Relaxed structures: amorphous Zr59Y31Ta10 oxide

A learned potential made each cell by melting and quenching, and DFT then relaxed it at 0 K.

A cell of the glass, with its volume free (O66Ta3Y11Zr21), relaxed in r2SCAN+rVV10:
101
Lattice="10.9544 0 0 0 10.9544 0 0 0 10.9544" pbc="T T T"
Zr 0.714 7.153 0.056
O 8.194 4.457 0.18
O 4.939 5.297 0.322
O 0.505 4.906 0.428
O 10.682 1.885 0.63
O 4.05 2.803 0.619
O 5.269 0.276 0.831
O 5.07 8.458 0.883
O 2.103 10.946 0.97
O 2.259 7.335 1.275
Zr 9.077 8.719 1.276
O 7.51 7.009 1.432
O 7.269 9.691 1.382
O 8.133 1.635 1.46
O 10.179 6.941 1.641
O 10.196 10.588 1.714
Zr 8.673 5.155 2.009
Zr 0.972 3.943 2.143
Zr 6.668 0.558 2.267
Y 4.946 4.025 2.294
O 9.876 3.592 2.519
Zr 9.848 1.48 2.628
O 2.839 4.535 2.577
Zr 5.886 8.234 2.662
O 1.026 2.051 2.931
O 7.069 4.382 2.872
Y 1.964 9.827 2.868
O 5.565 1.94 3.227
O 5.209 6.334 3.197
O 8.969 8.725 3.326
Y 2.832 6.64 3.434
O 3.892 8.7 3.469
O 0.619 5.371 3.614
O 1.143 8.053 3.702
O 6.203 10.022 3.674
O 8.181 1.074 3.946
O 8.611 6.092 3.929
Zr 10.312 7.248 4.046
O 2.952 0.297 4.173
O 0.191 10.889 4.521
O 5.234 4.078 4.556
Zr 6.724 5.706 4.568
Zr 1.509 1.518 4.822
Zr 6.608 2.364 4.919
O 6.589 7.808 5.091
Y 8.037 9.829 5.071
Y 4.48 10.148 5.223
O 10.824 2.904 5.271
O 2.686 5.666 5.493
O 7.731 4.011 5.641
Zr 0.865 4.648 5.595
O 10.132 8.609 5.607
O 6.323 0.51 5.846
O 2.656 2.914 5.803
O 10.55 6.087 5.959
Zr 4.112 4.418 6.194
Ta 0.105 10.072 6.394
O 1.866 9.442 6.5
O 5.736 5.75 6.604
O 9.253 0.122 6.703
O 5.61 2.901 6.745
O 0.923 1.007 6.889
O 4.437 8.717 6.988
O 3.729 0.483 7.14
O 8.138 8.538 7.118
Y 10.012 2.222 7.31
Zr 6.229 7.829 7.342
O 0.934 3.866 7.564
Zr 7.079 4.25 7.594
Y 9.793 7.18 7.638
Zr 2.584 2.001 7.905
Y 5.89 1.012 8.006
O 3.522 3.958 8.046
O 7.911 2.48 8.115
O 10.559 9.256 8.115
O 6.529 9.819 8.232
O 7.918 6.023 8.254
Zr 2.959 9.579 8.255
Zr 8.618 10.099 8.609
O 4.317 1.989 9.241
O 5.864 4.274 9.239
O 0.159 6.229 9.185
O 2.003 0.324 9.293
O 9.923 0.651 9.328
O 10.124 3.464 9.265
O 5.643 7.583 9.343
Ta 0.78 4.367 9.469
O 2.237 8.204 9.516
O 4.374 10.235 9.648
O 7.307 0.434 9.859
O 2.028 2.895 9.863
Ta 4.068 3.961 9.993
O 2.679 5.358 9.963
O 8.214 8.691 10.112
Y 8.638 2.298 10.415
Y 6.968 6.081 10.382
Zr 6.203 9.635 10.439
Y 3.816 7.184 10.639
Zr 0.321 0.123 10.818
Zr 3.598 0.845 10.853
O 10.805 8.956 10.936

A cell of the glass, with its volume free (O65Ta4Y10Zr20), relaxed in r2SCAN+rVV10:
99
Lattice="10.8326 0 0 0 10.8326 0 0 0 10.8326" pbc="T T T"
Y 1.967 5.708 0.044
O 4.958 0.565 0.073
Y 4.641 9.004 0.097
O 6.755 9.613 0.664
Ta 0.633 2.006 0.859
O 6.849 4.809 0.914
O 3.081 7.556 0.872
O 0.791 3.866 1.142
O 2.487 1.895 1.189
O 2.56 10.131 1.203
Zr 6.805 0.798 1.294
O 3.777 5.036 1.418
O 5.605 2.638 1.5
O 8.662 7.49 1.483
O 5.733 7.489 1.562
O 0.353 8.944 1.65
O 8.25 2.407 1.939
O 0.808 6.234 1.893
O 0.095 0.875 2.222
Zr 7.407 8.805 2.43
Zr 4.05 6.774 2.548
O 8.283 10.704 2.463
Y 4.004 1.903 2.838
Zr 10.281 7.404 2.784
O 5.592 0.101 2.9
Y 6.791 3.942 3.11
Zr 1.169 4.605 3.093
Zr 1.653 10.007 3.104
Zr 9.304 1.413 3.512
O 3.305 8.565 3.502
O 2.658 3.399 3.655
O 10.502 3.359 3.672
O 8.252 5.54 3.844
O 8.776 8.248 3.949
O 3.082 0.265 4.009
O 5.385 5.634 4.038
O 2.723 5.892 4.067
O 6.144 8.327 4.051
O 0.634 8.593 4.205
O 5.182 3.004 4.318
O 0.027 5.909 4.347
Zr 4.71 9.805 4.294
O 0.303 0.626 4.72
O 8.189 2.786 4.712
Zr 3.904 4.371 5.023
O 8.525 0.237 5.053
Zr 7.208 6.818 5.09
Zr 9.526 4.508 5.18
Y 9.886 9.385 5.658
Y 1.492 6.92 5.851
O 2.488 2.761 6.139
O 5.039 9.895 6.238
Ta 1.054 1.483 6.341
O 10.229 2.808 6.334
O 7.779 5.016 6.32
O 8.284 7.941 6.394
Zr 8.366 1.562 6.519
O 5.799 6.868 6.694
O 1.989 10.739 6.723
O 2.815 5.424 6.814
O 10.474 5.371 6.932
O 0.24 8.19 7.002
O 6.44 2.043 7.06
O 4.804 4.294 7.134
O 10.194 0.495 7.332
O 3.273 7.874 7.318
Zr 3.573 9.938 7.635
Zr 6.726 4.052 7.738
Y 6.787 8.682 7.808
Ta 4.4 6.412 7.923
O 7.829 10.821 7.98
Zr 2.824 3.622 8.13
O 1.142 2.305 8.19
O 3.918 1.159 8.34
O 8.523 2.871 8.293
Zr 10.423 3.856 8.312
Y 10.028 7.147 8.56
Zr 6.121 0.988 8.829
O 5.337 9.966 8.842
O 1.279 4.666 9.042
O 6.241 5.32 9.212
O 8.137 7.865 9.189
Zr 9.607 0.438 9.288
O 5.182 7.564 9.285
O 3.71 5.335 9.408
O 6.188 2.902 9.62
O 9.307 5.097 9.605
O 2.772 9.683 9.571
O 10.31 9.506 9.821
O 3.452 2.991 10.007
O 0.957 7.468 9.988
O 10.154 2.329 10.247
Zr 3.126 0.947 10.267
O 7.821 1.025 10.316
O 0.969 0.534 10.366
Y 8.219 3.391 10.658
Y 7.21 6.774 10.728
Zr 5.026 4.182 10.792
Ta 1.184 9.18 10.755

A cell of the glass, with its volume free (O64Ta3Y11Zr20), relaxed in r2SCAN+rVV10:
98
Lattice="10.843 0 0 0 10.843 0 0 0 10.843" pbc="T T T"
O 7.585 7.771 0.218
O 0.538 2.406 0.375
O 5.237 5.949 0.366
Zr 0.514 4.905 0.565
O 3.124 1.897 0.745
O 6.85 0.054 0.904
O 0.618 6.819 1.016
O 8.303 2.438 1.061
O 2.47 4.39 1.132
Zr 5.497 7.695 1.383
Zr 8.378 9.557 1.477
Zr 2.913 10.802 1.816
Zr 6.408 1.915 1.943
Zr 10.086 2.095 1.878
O 1.378 9.516 1.876
O 4.977 3.533 2.099
O 9.599 0.148 2.231
O 10.211 4.19 2.235
O 4.241 9.225 2.305
Zr 3.001 3.01 2.505
O 6.768 8.821 2.596
O 4.564 0.993 2.88
O 9.248 8.374 2.906
O 1.76 1.343 3.015
Y 0.661 7.73 2.991
O 5.516 6.718 3.259
O 7.205 2.933 3.423
O 7.959 5.664 3.459
O 7.144 0.355 3.652
O 1.583 3.757 3.826
Y 5.907 4.671 3.841
Zr 5.41 10.15 3.846
O 9.981 2.152 4.027
O 2.331 6.809 4.002
Zr 7.672 7.563 4.022
Zr 9.415 4.42 4.18
O 10.649 6.109 4.391
Y 9.496 10.629 4.46
O 3.904 4.716 4.77
O 0.361 9.039 4.888
O 3.28 9.389 4.965
Zr 1.04 2.258 5.136
Y 4.207 7.262 5.067
O 6.057 8.544 5.053
Zr 1.63 5.32 5.165
Y 7.014 1.865 5.401
O 8.59 8.81 5.379
O 2.669 1.039 5.599
O 7.667 4.018 5.555
O 5.471 0.217 5.819
O 10.639 3.808 5.853
O 0.261 0.434 6.018
O 8.604 6.418 5.995
Ta 1.833 9.96 6.004
O 8.313 0.468 6.344
O 5.74 5.782 6.268
Zr 10.242 7.774 6.33
O 5.247 2.814 6.474
O 2.241 3.633 6.49
O 2.95 6.258 6.572
Zr 4.1 4.448 6.917
Y 6.909 9.505 6.872
Ta 7.48 5.261 7.038
O 0.409 5.99 7.038
Zr 4.054 1.266 7.079
O 1.341 8.428 7.101
O 4.919 8.347 7.716
O 9.475 9.026 7.732
O 2.715 10.54 7.7
O 8.763 4.128 7.896
Y 9.818 0.487 8.059
Zr 10.774 4.152 8.095
O 0.425 2.252 8.311
Zr 1.974 6.576 8.34
O 7.643 6.957 8.319
O 5.203 0.234 8.52
O 6.35 4.657 8.627
O 3.404 2.422 8.745
O 3.815 5.435 8.755
O 7.522 9.727 9.047
O 8.197 1.623 9.091
Zr 3.911 9.46 9.078
Y 5.577 6.762 9.179
O 1.371 4.939 9.391
O 10.466 7.326 9.357
Ta 8.769 8.13 9.463
O 0.534 10.8 9.496
O 2.578 7.976 9.576
Zr 6.692 0.596 9.825
Zr 1.763 1.49 9.841
Y 7.912 3.611 9.964
O 9.873 4.468 10.101
O 5.095 8.658 10.478
Y 4.23 3.924 10.562
O 2.807 10.494 10.603
O 5.979 2.427 10.671
Y 0.898 8.929 10.651
O 9.566 9.423 10.72

A cell of the glass, with its volume free (O65Ta4Y10Zr20), relaxed in r2SCAN+rVV10:
99
Lattice="10.7297 0 0 0 10.7297 0 0 0 10.7297" pbc="T T T"
O 3.944 5.268 0.219
Zr 4.879 7.235 0.179
O 10.307 8.168 0.18
O 8.219 3.332 0.514
O 0.739 4.814 0.505
O 2.707 2.663 0.566
O 0.157 1.71 0.879
O 6.43 5.317 0.872
O 8.878 6.114 0.981
O 5.267 3.127 1.054
Y 1.552 8.857 1.063
O 2.442 0.333 1.192
Zr 8.622 8.212 1.24
Zr 8.94 1.518 1.322
O 6.395 8.3 1.302
O 5.373 0.223 1.516
Zr 4.107 1.697 1.88
Ta 7.987 4.685 1.907
O 8.047 10.25 1.947
O 1.781 6.88 2.017
O 4.393 6.792 2.143
O 0.122 9.949 2.305
Zr 4.885 4.802 2.373
Zr 1.022 4.998 2.481
Zr 1.083 0.922 2.774
O 2.911 4.548 2.878
O 7.993 2.891 2.962
O 2.796 9.074 2.974
Zr 6.115 9.629 2.978
O 9.41 7.703 3.096
O 9.806 1.28 3.242
O 9.663 4.874 3.263
O 6.749 5.293 3.323
O 4.87 2.97 3.475
O 0.893 3.08 3.499
O 2.968 1.248 3.58
Ta 3.041 7.278 3.572
O 4.926 8.351 4.003
Y 9.502 9.874 4.099
O 1.133 6.233 4.258
Zr 9.695 2.959 4.354
O 7.389 8.876 4.39
O 5.494 0.249 4.452
O 4.412 5.899 4.637
Ta 9.974 6.688 4.617
O 0.891 0.053 4.801
Y 3.021 3.197 4.817
Y 6.501 2.348 4.859
Zr 6.235 6.917 4.905
Y 3.361 10.122 5.043
O 8.166 0.59 5.134
O 8.222 6.332 5.282
O 2.714 8.021 5.295
O 10.38 8.247 5.518
O 8.262 3.407 5.756
O 0.174 2.519 6.036
O 4.824 3.19 6.226
Zr 6.77 10.18 6.162
O 10.349 5.473 6.308
O 2.32 4.678 6.363
O 2.795 1.508 6.474
O 6.025 8.245 6.501
Zr 0.953 0.633 6.696
O 6.337 5.851 6.717
Y 1.384 7.27 6.862
O 6.549 1.381 6.953
Zr 8.241 5.022 7.038
O 4.673 10.38 7.102
Y 4.291 5.316 7.179
O 1.962 9.649 7.214
Zr 0.681 3.977 7.372
Zr 4.637 1.74 7.73
O 7.911 9.554 7.739
O 10.018 0.489 7.842
O 3.397 7.325 7.83
O 9.605 3.946 8.346
Zr 6.841 7.672 8.276
Y 8.228 2.004 8.369
O 7.043 3.897 8.4
O 8.442 6.487 8.443
O 10.678 7.95 8.373
Zr 3.538 9.205 8.49
O 1.361 5.466 8.729
O 4.092 3.686 8.815
O 1.382 2.639 8.961
Zr 9.719 9.517 9.048
O 3.282 0.607 9.241
O 5.659 6.189 9.276
O 5.471 8.837 9.366
O 5.979 1.704 9.452
Y 10.183 6.15 9.772
O 0.79 10.323 9.923
Zr 5.821 4.017 9.983
O 8.011 8.672 10.025
Zr 2.405 4.329 10.13
O 8.559 0.669 10.207
Ta 1.736 1.186 10.258
O 3.252 8.356 10.439
Y 6.536 10.442 10.431

A cell of the glass, with its volume free (O64Ta3Y11Zr20), relaxed in r2SCAN+rVV10:
98
Lattice="10.7793 0 0 0 10.7793 0 0 0 10.7793" pbc="T T T"
Zr 5.709 10.49 0.254
O 8.391 4.924 0.465
Y 0.221 9.131 0.631
O 2.081 2.33 0.681
O 10.361 2.536 0.711
O 5.414 4.903 0.692
Zr 2.142 6.253 0.683
Zr 3.872 3.501 0.788
O 6.994 8.802 0.882
O 4.621 1.431 1.013
Y 5.446 7.131 0.967
O 4.074 9.498 1.067
Ta 9.732 5.983 1.156
Zr 2.687 0.473 1.481
Zr 8.773 1.464 1.608
O 0.607 7.097 1.757
O 7.194 2.822 1.881
O 9.54 10.311 1.903
O 6.895 0.268 2.092
O 2.259 4.562 2.064
O 3.483 6.86 2.205
Zr 0.634 3.104 2.29
O 1.603 9.808 2.379
O 8.886 7.053 2.542
O 4.483 3.441 2.739
O 10.246 4.811 2.675
Zr 5.651 1.812 2.802
Y 7.877 9.053 2.989
O 1.784 1.594 3.138
O 9.908 1.956 3.209
O 4.059 0.38 3.259
O 5.848 7.976 3.262
Y 3.66 8.94 3.424
Zr 3.174 5.476 3.778
Y 0.232 10.742 4.056
Zr 10.177 6.374 4.168
O 1.31 5.605 4.508
O 5.128 5.599 4.478
O 0.082 8.262 4.568
O 8.757 10.321 4.643
O 5.417 1.91 4.835
Zr 3.15 1.466 4.865
O 3.165 7.41 4.924
O 3.265 3.692 5.047
O 8.202 7.592 5.02
O 2.343 10.075 5.019
Zr 6.133 7.302 5.227
O 7.497 3.284 5.363
Zr 5.551 3.937 5.523
O 9.951 4.886 5.566
Y 7.575 1.152 5.737
O 5.803 9.211 5.669
O 1.304 1.894 5.756
Zr 1.702 8.356 6.07
Y 1.276 4.11 6.226
O 6.962 5.467 6.282
Zr 9.228 8.963 6.292
O 0.11 10.192 6.359
O 3.644 0.963 6.772
Zr 8.673 4.128 6.89
O 10.731 7.789 7.094
O 8.153 10.452 7.237
O 8.9 2.163 7.252
O 4.677 3.81 7.333
O 2.029 5.971 7.409
O 5.304 6.916 7.436
O 6.104 1.374 7.505
Y 1.524 0.56 7.567
Y 5.815 9.853 7.732
O 2.618 9.193 7.783
O 8.917 5.973 7.921
O 7.661 8.164 7.889
O 0.038 4.113 8.148
Ta 7.033 6.27 8.159
Ta 4.464 1.998 8.271
O 2.486 2.515 8.51
Y 3.79 5.572 8.472
O 7.148 4.323 8.645
Y 0.143 6.365 8.687
Zr 8.865 0.844 8.839
O 0.058 1.434 9.018
O 4.349 0.341 9.334
O 7.144 10.505 9.587
Zr 0.89 3.123 9.744
O 5.275 8.863 9.665
Zr 3.17 8.972 9.73
O 9.626 9.862 9.691
O 5.054 2.962 9.861
Zr 8 8.607 9.912
O 6.845 6.709 9.978
O 1.456 7.735 10.068
O 2.711 4.6 10.183
O 3.758 6.972 10.283
O 8.071 1.985 10.363
O 1.895 10.386 10.529
Zr 6.949 3.743 10.621
O 9.553 7.403 10.562
O 0.343 5.118 10.755

A cell of the glass, with its volume free (O64Ta3Y11Zr20), relaxed in r2SCAN+rVV10:
98
Lattice="10.9147 0 0 0 10.9147 0 0 0 10.9147" pbc="T T T"
Y 10.408 10.792 0.035
Zr 9.156 4.823 0.12
O 1.086 7.685 0.149
O 1.04 1.603 0.231
Zr 5.468 10.793 0.407
O 5.064 5.146 0.486
O 3.611 2.833 0.991
Zr 7.837 2.014 1.059
O 8.695 6.564 1.131
Ta 4.773 6.949 1.058
O 1.632 10.129 1.079
O 6.329 7.965 1.279
O 9.215 9.296 1.298
Zr 2.398 1.371 1.671
O 8.828 3.686 1.905
Y 10.633 7.646 1.905
O 4.024 10.824 1.928
O 6.894 0.349 1.992
O 9.65 0.871 2.005
O 3.488 7.796 2.172
Zr 4.532 3.94 2.408
O 6.436 3.029 2.597
O 1.079 2.665 2.735
O 5.332 5.861 2.773
Zr 2.438 9.501 2.934
O 2.845 5.032 2.997
Y 7.301 6.91 3.183
Zr 8.542 10.245 3.172
O 10.723 5.987 3.32
O 1.771 0.449 3.537
O 0.914 8.444 3.487
O 4.105 2.279 3.566
Zr 1.013 4.477 3.567
O 8.925 8.25 3.646
Zr 10.59 1.426 3.847
Zr 8.153 3.663 3.899
Zr 6.073 1.307 3.988
O 8.235 1.551 3.975
Y 3.878 6.789 4.256
O 5.79 7.888 4.343
O 6.819 10.318 4.409
O 10.113 3.397 4.547
O 7.937 5.451 4.544
O 10.02 10.553 4.453
O 3.318 9.098 4.765
Y 2.817 1.688 5.223
Y 10.376 7.497 5.187
O 6.501 3.003 5.27
O 1.687 3.872 5.38
O 4.436 5.013 5.397
O 4.823 0.555 5.542
Zr 5.343 9.378 5.522
O 1.973 6.675 5.731
O 0.589 1.595 5.798
O 0.589 8.958 6.394
O 10.153 5.626 6.461
O 4.189 7.658 6.523
Ta 5.625 4.042 6.629
O 3.883 2.931 6.695
Zr 10.672 3.507 6.71
Zr 2.761 4.983 6.723
Ta 2.408 8.547 6.668
O 8.733 8.026 6.91
O 6.654 5.587 7.106
O 2.811 10.395 7.077
Y 0.214 0.068 7.346
O 8.755 3.475 7.369
O 6.055 9.092 7.37
O 9.02 0.369 7.613
Zr 8.57 6.179 7.624
O 1.183 4.485 7.922
Y 4.488 0.831 8.023
O 4.323 5.121 8.068
O 6.642 0.547 8.241
O 6.009 2.976 8.21
Zr 7.848 9.735 8.173
O 0.09 2.188 8.335
Y 5.262 7.16 8.361
O 2.258 7.806 8.443
Zr 7.951 2.048 8.629
O 3.147 2.121 9.162
O 7.276 7.143 9.215
O 0.966 10.247 9.308
O 9.658 6 9.358
Y 1.025 6.096 9.605
O 9.269 9.187 9.556
Zr 1.411 2.973 9.712
Y 4.551 3.644 9.908
O 3.977 10.444 9.941
O 2.557 4.645 10.083
Zr 2.328 9.189 10.204
O 6.769 9.665 10.202
O 7.865 3.518 10.283
O 4.158 7.662 10.336
O 8.725 1.142 10.352
O 5.968 1.714 10.834
Zr 8.037 8.187 10.793
O 0.116 4.352 10.868
